Relaxed surfaces of BaTa2O6 (Fm-3m)

Miller indices refer to the conventional cell with roughly a = 15.9 Å. A slab's termination, or an adsorbate's site, needn't be the most stable one. Unless it was free, the lattice is the bulk crystal's, which may come from another functional.

A (100) slab (16 Ba, 96 O and 32 Ta atoms), relaxed in r2SCAN with the first 60 atoms held:
144
Lattice="11.2942 0 0 0 11.2942 0 0 0 31.8192" pbc="T T F"
Ta 5.647 5.647 13.708
O 1.408 1.408 13.841
O 9.886 1.408 13.841
O 1.408 9.886 13.841
O 9.886 9.886 13.841
Ta 5.647 0 13.901
O 4.235 1.412 13.901
O 7.059 1.412 13.901
Ta 2.824 2.824 13.901
Ta 8.471 2.824 13.901
O 1.412 4.235 13.901
O 9.882 4.235 13.901
Ta 0 5.647 13.901
O 1.412 7.059 13.901
O 9.882 7.059 13.901
Ta 2.824 8.471 13.901
Ta 8.471 8.471 13.901
O 4.235 9.882 13.901
O 7.059 9.882 13.901
O 4.239 4.239 13.961
O 7.055 4.239 13.961
O 4.239 7.055 13.961
O 7.055 7.055 13.961
Ta 0 0 14.094
O 0 0 15.933
O 5.647 0 15.898
Ba 5.647 2.807 15.886
O 2.866 2.866 15.903
O 8.428 2.866 15.903
O 0 5.647 15.898
Ba 2.807 5.647 15.886
O 5.647 5.647 15.903
Ba 8.487 5.647 15.886
O 2.866 8.428 15.903
O 8.428 8.428 15.903
Ba 5.647 8.487 15.886
Ta 0 0 17.894
Ta 5.647 0 17.894
O 1.387 1.387 17.894
O 9.907 1.387 17.894
O 4.274 1.458 17.894
O 7.02 1.458 17.894
Ta 2.687 2.687 17.894
Ta 8.607 2.687 17.894
O 4.239 4.239 17.894
O 7.055 4.239 17.894
O 1.458 4.274 17.894
O 9.836 4.274 17.894
Ta 0 5.647 17.894
Ta 5.647 5.647 17.894
O 1.458 7.02 17.894
O 9.836 7.02 17.894
O 4.239 7.055 17.894
O 7.055 7.055 17.894
Ta 2.687 8.607 17.894
Ta 8.607 8.607 17.894
O 4.274 9.836 17.894
O 7.02 9.836 17.894
O 1.387 9.907 17.894
O 9.907 9.907 17.894
Ba 2.98 0 7.818
Ba 8.314 0 7.818
Ba 0 2.98 7.818
Ba 0 8.314 7.818
O 0 0 7.91
O 5.647 0 8.004
O 2.65 2.65 7.98
O 8.644 2.65 7.98
O 0 5.647 8.004
O 2.65 8.644 7.98
O 8.644 8.644 7.98
O 4.297 4.297 9.675
O 6.997 4.297 9.675
O 4.297 6.997 9.675
O 6.997 6.997 9.675
Ta 0 0 9.82
Ta 5.647 0 9.844
Ta 2.946 2.946 9.765
Ta 8.348 2.946 9.765
Ta 0 5.647 9.844
Ta 2.946 8.348 9.765
Ta 8.348 8.348 9.765
O 4.171 1.369 9.936
O 7.124 1.369 9.936
O 1.369 4.171 9.936
O 9.925 4.171 9.936
O 1.369 7.124 9.936
O 9.925 7.124 9.936
O 4.171 9.925 9.936
O 7.124 9.925 9.936
O 1.402 1.402 9.957
O 9.892 1.402 9.957
Ta 5.647 5.647 10.009
O 1.402 9.892 9.957
O 9.892 9.892 9.957
Ba 2.823 0 11.884
Ba 8.471 0 11.884
Ba 0 2.823 11.884
O 5.647 5.647 11.863
Ba 0 8.471 11.884
O 0 0 11.991
O 5.647 0 12.003
O 2.812 2.812 11.992
O 8.482 2.812 11.992
O 0 5.647 12.003
O 2.812 8.482 11.992
O 8.482 8.482 11.992
O 5.647 5.647 19.906
O 0 0 19.985
O 5.647 0 20.013
O 2.811 2.811 19.994
O 8.483 2.811 19.994
Ba 5.647 2.892 19.973
O 0 5.647 20.013
Ba 2.892 5.647 19.973
Ba 8.403 5.647 19.973
Ba 5.647 8.403 19.973
O 2.811 8.483 19.994
O 8.483 8.483 19.994
Ta 0 0 21.776
Ta 5.647 0 21.841
Ta 2.741 2.741 21.833
Ta 8.553 2.741 21.833
Ta 0 5.647 21.841
Ta 2.741 8.553 21.833
Ta 8.553 8.553 21.833
O 4.175 4.175 21.996
O 7.119 4.175 21.996
O 4.175 7.119 21.996
O 7.119 7.119 21.996
O 4.248 1.418 22.074
O 7.046 1.418 22.074
O 1.418 4.248 22.074
O 9.876 4.248 22.074
O 1.418 7.046 22.074
O 9.876 7.046 22.074
O 4.248 9.876 22.074
O 7.046 9.876 22.074
O 1.394 1.394 22.174
O 9.9 1.394 22.174
O 1.394 9.9 22.174
O 9.9 9.9 22.174
Ta 5.647 5.647 22.363
O 5.647 5.647 24.078

A (110) slab (16 Ba, 96 O and 32 Ta atoms), relaxed in r2SCAN with the first 52 atoms held:
144
Lattice="11.2942 0 0 0 15.9724 0 0 0 27.0942" pbc="T T F"
O 4.26 0 12.11
O 7.034 0 12.11
O 1.412 3.993 12.136
O 9.882 3.993 12.136
O 4.239 4.053 12.132
O 7.055 4.053 12.132
O 1.458 7.986 12.097
O 4.239 7.986 12.132
O 7.055 7.986 12.132
O 9.836 7.986 12.097
O 4.239 11.919 12.132
O 7.055 11.919 12.132
O 1.412 11.979 12.136
O 9.882 11.979 12.136
O 1.373 0 12.181
O 9.921 0 12.181
Ta 2.96 0 13.411
Ta 8.334 0 13.411
Ba 0 2.008 13.531
Ta 2.824 3.993 13.547
Ta 8.471 3.993 13.547
O 2.866 5.995 13.505
O 8.428 5.995 13.505
O 2.866 9.978 13.505
O 8.428 9.978 13.505
Ta 2.824 11.979 13.547
Ta 8.471 11.979 13.547
Ba 0 13.964 13.531
O 2.781 1.991 13.59
O 8.513 1.991 13.59
Ba 5.647 5.978 13.563
Ba 5.647 9.994 13.563
O 2.781 13.981 13.59
O 8.513 13.981 13.59
Ta 2.687 7.986 13.683
Ta 8.607 7.986 13.683
O 4.274 7.986 14.913
O 7.02 7.986 14.913
O 1.408 0 14.963
O 4.189 0 14.998
O 7.105 0 14.998
O 9.886 0 14.963
O 1.408 3.933 14.962
O 9.886 3.933 14.962
O 4.235 3.993 14.959
O 7.059 3.993 14.959
O 1.387 7.986 14.984
O 9.907 7.986 14.984
O 1.408 12.039 14.962
O 4.235 11.979 14.959
O 7.059 11.979 14.959
O 9.886 12.039 14.962
O 2.392 3.538 6.71
O 2.392 12.435 6.71
Ta 7.464 0 7.402
O 9.221 0 7.576
Ba 10.627 2.471 7.81
Ba 10.627 13.501 7.81
O 7.289 6.881 7.873
O 7.289 9.091 7.873
Ta 2.918 3.052 8.315
Ta 2.918 12.921 8.315
Ta 2.634 0 8.368
O 7.07 7.986 8.5
O 0.899 0 8.934
O 6.766 0 9.01
O 4.293 3.993 9.123
O 4.293 11.98 9.123
O 10.093 4.123 9.293
O 10.093 11.849 9.293
O 1.451 3.459 9.356
O 7.072 3.952 9.395
O 1.403 7.986 9.424
O 4.345 7.986 9.379
O 9.816 7.986 9.449
O 7.072 12.021 9.395
O 1.451 12.513 9.356
O 3.831 0 9.623
Ba 8.473 5.936 10.379
Ba 2.84 6.017 10.439
Ba 2.84 9.955 10.439
Ba 8.473 10.036 10.379
O 11.041 1.841 10.527
O 11.041 14.132 10.527
O 5.589 1.892 10.581
Ta 5.798 3.84 10.629
Ta 11.284 7.986 10.588
Ta 5.798 12.132 10.629
O 5.589 14.081 10.581
O 0.091 5.928 10.72
O 5.702 6 10.727
O 0.091 10.044 10.72
O 5.702 9.972 10.727
Ta 11.23 4.061 10.791
Ta 5.514 7.986 10.767
Ta 11.23 11.911 10.791
Ta 0.022 0 10.896
Ta 5.642 0 10.856
Ta 5.669 7.986 16.198
Ta 11.289 7.986 16.238
Ta 11.161 0 16.327
Ta 5.582 3.925 16.303
Ta 5.582 12.047 16.303
O 0.055 1.986 16.368
O 5.738 2.058 16.374
O 5.738 13.914 16.374
O 0.055 13.986 16.368
Ta 5.637 0 16.507
Ta 0.15 4.146 16.465
O 11.236 6.094 16.513
O 11.236 9.878 16.513
Ta 0.15 11.827 16.465
O 5.394 6.145 16.568
O 5.394 9.827 16.568
Ba 2.826 2.05 16.715
Ba 8.487 1.969 16.655
Ba 2.826 13.923 16.715
Ba 8.487 14.004 16.655
O 9.478 7.986 17.471
O 4.169 0 17.645
O 7.05 0 17.67
O 9.992 0 17.715
O 1.425 4.034 17.699
O 7.099 4.527 17.739
O 7.099 11.445 17.739
O 1.425 11.938 17.699
O 4.446 3.863 17.802
O 4.446 12.11 17.802
O 9.94 3.993 17.971
O 9.94 11.979 17.971
O 1.119 7.986 18.085
O 6.546 7.986 18.16
O 1.423 0 18.595
Ta 8.281 7.986 18.726
Ta 8.565 4.934 18.78
Ta 8.565 11.038 18.78
O 1.642 1.105 19.221
O 1.642 14.868 19.221
Ba 4.98 5.515 19.284
Ba 4.98 10.458 19.284
O 3.574 7.986 19.518
Ta 1.817 7.986 19.692
O 8.039 4.449 20.384
O 8.039 11.524 20.384

A (100) slab (16 Ba, 96 O and 32 Ta atoms), relaxed in r2SCAN with the first 71 atoms held:
144
Lattice="11.2942 0 0 0 11.2942 0 0 0 29.8111" pbc="T T F"
O 0 0 11.934
Ba 2.84 0 11.917
O 5.647 0 11.929
Ba 8.454 0 11.917
Ba 0 2.84 11.917
O 2.781 2.781 11.933
O 8.513 2.781 11.933
O 0 5.647 11.929
Ba 0 8.454 11.917
O 2.781 8.513 11.933
O 8.513 8.513 11.933
O 5.647 5.647 11.964
Ta 0 0 13.925
Ta 5.647 0 13.925
O 1.408 1.408 13.925
O 4.189 1.373 13.925
O 7.105 1.373 13.925
O 9.886 1.408 13.925
Ta 2.96 2.96 13.925
Ta 8.334 2.96 13.925
O 1.373 4.189 13.925
O 9.921 4.189 13.925
O 4.26 4.26 13.925
O 7.034 4.26 13.925
Ta 0 5.647 13.925
Ta 5.647 5.647 13.925
O 4.26 7.034 13.925
O 7.034 7.034 13.925
O 1.373 7.105 13.925
O 9.921 7.105 13.925
Ta 2.96 8.334 13.925
Ta 8.334 8.334 13.925
O 1.408 9.886 13.925
O 4.189 9.921 13.925
O 7.105 9.921 13.925
O 9.886 9.886 13.925
O 0 0 15.916
Ba 2.84 0 15.933
O 5.647 0 15.921
Ba 8.454 0 15.933
Ba 0 2.84 15.933
O 2.781 2.781 15.916
O 8.513 2.781 15.916
O 0 5.647 15.921
O 5.647 5.647 15.886
Ba 0 8.454 15.933
O 2.781 8.513 15.916
O 8.513 8.513 15.916
Ta 5.647 5.647 17.725
Ta 5.647 0 17.918
O 1.408 1.408 17.858
O 4.235 1.412 17.918
O 7.059 1.412 17.918
O 9.886 1.408 17.858
Ta 2.824 2.824 17.918
Ta 8.471 2.824 17.918
O 1.412 4.235 17.918
O 9.882 4.235 17.918
Ta 0 5.647 17.918
O 1.412 7.059 17.918
O 9.882 7.059 17.918
Ta 2.824 8.471 17.918
Ta 8.471 8.471 17.918
O 1.408 9.886 17.858
O 4.235 9.882 17.918
O 7.059 9.882 17.918
O 9.886 9.886 17.858
O 4.239 4.239 17.978
O 7.055 4.239 17.978
O 4.239 7.055 17.978
O 7.055 7.055 17.978
O 0 0 7.758
Ba 5.647 2.685 7.787
Ba 2.685 5.647 7.787
Ba 8.61 5.647 7.787
Ba 5.647 8.61 7.787
O 3.024 3.024 7.945
O 8.271 3.024 7.945
O 3.024 8.271 7.945
O 8.271 8.271 7.945
O 5.647 0 7.957
O 0 5.647 7.957
O 5.647 5.647 7.986
Ta 0 0 9.486
Ta 5.647 0 9.799
Ta 2.811 2.811 9.77
Ta 8.483 2.811 9.77
Ta 0 5.647 9.799
Ta 2.811 8.483 9.77
Ta 8.483 8.483 9.77
O 1.415 1.415 9.911
O 4.245 1.426 9.909
O 7.049 1.426 9.909
O 9.879 1.415 9.911
O 1.426 4.245 9.909
O 4.244 4.244 9.902
O 7.05 4.244 9.902
O 9.868 4.245 9.909
O 1.426 7.049 9.909
O 9.868 7.049 9.909
O 4.244 7.05 9.902
O 7.05 7.05 9.902
O 1.415 9.879 9.911
O 4.245 9.868 9.909
O 7.049 9.868 9.909
O 9.879 9.879 9.911
Ta 5.647 5.647 9.987
Ta 0 0 17.912
Ba 5.647 2.789 19.942
Ba 2.789 5.647 19.942
Ba 8.506 5.647 19.942
Ba 5.647 8.506 19.942
O 0 0 19.973
O 2.834 2.834 20.028
O 8.46 2.834 20.028
O 2.834 8.46 20.028
O 8.46 8.46 20.028
O 5.647 0 20.051
O 0 5.647 20.051
O 5.647 5.647 20.07
Ta 0 0 21.763
Ta 5.647 0 21.891
Ta 2.728 2.728 21.861
Ta 8.566 2.728 21.861
Ta 0 5.647 21.891
Ta 5.647 5.647 21.92
Ta 2.728 8.566 21.861
Ta 8.566 8.566 21.861
O 4.245 1.432 22.116
O 7.049 1.432 22.116
O 1.432 4.245 22.116
O 4.232 4.232 22.053
O 7.063 4.232 22.053
O 9.862 4.245 22.116
O 1.432 7.049 22.116
O 9.862 7.049 22.116
O 4.232 7.063 22.053
O 7.063 7.063 22.053
O 4.245 9.862 22.116
O 7.049 9.862 22.116
O 1.393 1.393 22.171
O 9.901 1.393 22.171
O 1.393 9.901 22.171
O 9.901 9.901 22.171

A (111) slab (16 Ba, 96 O and 32 Ta atoms), relaxed in r2SCAN with the first 85 atoms held:
144
Lattice="11.2942 0 0 -5.6471 9.7811 0 0 0 34.2433" pbc="T T F"
O -1.373 2.419 12.442
O 1.373 2.419 12.442
O -4.239 7.383 12.442
O 4.239 7.383 12.442
O -2.866 9.761 12.442
O 2.866 9.761 12.442
Ba 0 0 12.499
O 4.26 2.46 12.5
O 7.034 2.46 12.5
O 0 4.89 12.479
O 5.647 4.862 12.5
O -1.412 7.336 12.479
O 1.412 7.336 12.479
Ta 0 3.26 13.632
Ta 5.647 3.26 13.632
Ta -2.824 8.151 13.632
Ta 2.824 8.151 13.632
O 0 1.63 14.784
O 5.647 1.659 14.764
O -1.373 4.102 14.822
O 1.373 4.102 14.822
O 4.26 4.061 14.764
O 7.034 4.061 14.764
O -2.781 6.541 14.822
Ba 0 6.521 14.765
O 2.781 6.541 14.822
O -1.408 8.919 14.822
O 1.408 8.919 14.822
O -4.235 8.966 14.784
O 4.235 8.966 14.784
Ta 5.647 0.157 15.826
Ta 2.96 4.812 15.826
Ta 8.334 4.812 15.826
Ta 0 0 15.937
O 1.412 0.815 17.09
O 4.239 0.764 17.122
O 7.055 0.764 17.122
O 9.882 0.815 17.09
Ba 0 3.241 17.083
O 2.781 3.289 17.122
O 8.513 3.289 17.122
O -1.408 5.708 17.093
O 1.408 5.708 17.093
O 4.189 5.728 17.122
O 7.105 5.728 17.122
O 0 8.147 17.093
Ba -2.84 8.16 17.083
Ba 2.84 8.16 17.083
O 5.647 8.151 17.09
Ta 2.824 1.63 18.243
Ta 8.471 1.63 18.243
Ta 0 6.521 18.243
Ta 5.647 6.521 18.243
Ba 5.647 0.019 19.402
O 4.235 2.445 19.395
O 7.059 2.445 19.395
O -1.408 2.496 19.364
O 1.408 2.496 19.364
O 0 4.895 19.392
Ba 2.84 4.881 19.402
O 5.647 4.891 19.395
Ba 8.454 4.881 19.402
O -4.189 7.313 19.364
O -1.408 7.334 19.392
O 1.408 7.334 19.392
O 4.189 7.313 19.364
O -2.781 9.752 19.364
O 2.781 9.752 19.364
Ta 5.647 3.26 20.548
Ta 0 3.103 20.659
Ta -2.96 8.23 20.659
Ta 2.96 8.23 20.659
O 0 1.601 21.721
O 5.647 1.63 21.701
O -1.408 4.122 21.663
O 1.408 4.122 21.663
O 4.235 4.076 21.701
O 7.059 4.076 21.701
O -2.781 6.5 21.663
Ba 0 6.521 21.721
O 2.781 6.5 21.663
O -1.373 8.939 21.663
O 1.373 8.939 21.663
O -4.26 8.98 21.721
O 4.26 8.98 21.721
O 5.647 0.014 7.697
O 2.836 4.883 7.697
O 8.458 4.883 7.697
Ta 0 0 9.365
Ta 5.647 0.134 9.432
Ta 2.94 4.823 9.432
Ta 8.354 4.823 9.432
O 1.483 0.856 10.006
O 9.811 0.856 10.006
O 5.647 8.068 10.006
O 4.053 0.799 10.144
O 7.241 0.799 10.144
O 2.719 3.111 10.144
O 8.575 3.111 10.144
Ba 0 3.301 10.095
O -1.394 5.716 10.114
O 1.394 5.716 10.114
O 4.313 5.871 10.144
O 6.982 5.871 10.144
Ba -2.788 8.13 10.095
O 0 8.13 10.114
Ba 2.788 8.13 10.095
Ta 0 6.521 11.426
Ta 2.933 1.693 11.53
Ta 8.361 1.693 11.53
Ta 5.647 6.394 11.53
Ta -2.751 4.856 22.906
Ta 2.817 4.971 22.906
Ta -0.066 9.735 22.906
Ta 0 0 22.983
O 4.259 0.841 23.93
O 8.437 3.268 23.93
O 4.246 5.672 23.93
O -1.451 5.725 23.966
O 1.415 5.662 23.966
O 0.036 8.176 23.966
O 1.494 0.513 24.068
O 6.962 0.838 24.135
O 10.103 1.037 24.068
O 2.892 3.332 24.135
O 7.087 5.611 24.135
O 5.344 8.231 24.068
Ba 5.647 3.26 24.172
Ta 8.505 1.463 25.009
Ta 2.661 1.684 25.009
Ta 5.774 6.634 25.009
Ta 0 6.521 25.3
O 4.145 1.635 26.216
O 7.805 2.772 26.216
O 4.991 5.374 26.216
O -0.164 4.939 26.3
O 1.451 7.17 26.3
O -1.288 7.453 26.3
O 8.475 0.316 26.435
O 1.683 2.284 26.435
O 6.784 7.181 26.435
Ba 2.466 4.766 26.656
Ba -2.753 5.262 26.656
Ba 0.286 9.534 26.656
